Relaxed crystal structures

Sr2SBr2 (P-3m1), relaxed in r2SCAN+rVV10:
{"group": "P-3m1", "cell": {"a": 4.389, "c": 9.689}, "sites": [["Sr", "2d", "1/3", "2/3", 0.1756], ["S", "1a", 0, 0, 0], ["Br", "2d", "1/3", "2/3", 0.6556]]}
